Orthorhombic Na3ScAs2 from first principles

The formula and the starting structure were drawn at random, so another structure may well be more stable.

The geometry is from PBEsol (420 eV cutoff) under symmetry constraints. Values from the machine-learned potential PET-MAD-S 1.6 and r2SCAN follow a separate relaxation.

Computing times, on virtual CPUs of a shared Intel Xeon (Granite Rapids) server
Method | k-points | One run
PBEsol | 6×6×10 | 64 s on 1 CPU
r2SCAN | 6×6×10 | 1.7 min on 1 CPU
PET-MAD-S 1.6 | n/a | under 1 s on 1 CPU
One run is the wall time to compute the 6-atom cell from scratch, at fixed geometry with those k-points, plus any analysis of its bands, orbitals and charges, which differs between methods.

A machine-learned potential finds that this structure, once disturbed, distorts and gains at least 254 meV per atom. The density of states is a broadened average over interpolated bands, and can be 20% or more from the value at the Fermi level itself. The k-mesh alone can make changes of about 3% in the density of states, so its trend here is hardly resolved.

The crystal is orthorhombic, Cmmm (No. 65), with a = 8.539 Å, b = 11.272 Å, c = 3.637 Å. Its sites are Na 2b (0, 1/2, 0), 4f (1/4, 1/4, 1/2); Sc 2a (0, 0, 0); As 4h (0.227, 0, 1/2).

At 0 K, PBEsol finds it unstable, with imaginary vibration at the zone centre (down to 30i cm⁻¹).

Method | Formation energy (eV/atom) | Volume per atom (Å³) | Density of states at E_F (states/eV per atom) | Highest phonon at Γ (cm⁻¹)
PBEsol | −0.419 | 29.18 | 0.33 | 244
PET-MAD-S 1.6 | −0.573 | 29.58 | n/a | 249
r2SCAN | −0.573 | 29.79 | 0.28 | n/a

It has no band gap in PBEsol, and the states at the Fermi level are mainly As p and Sc d. With 7×7×14 k-points in place of 6×6×10, PBEsol gives a density of states at E_F of 0.30 states/eV per atom.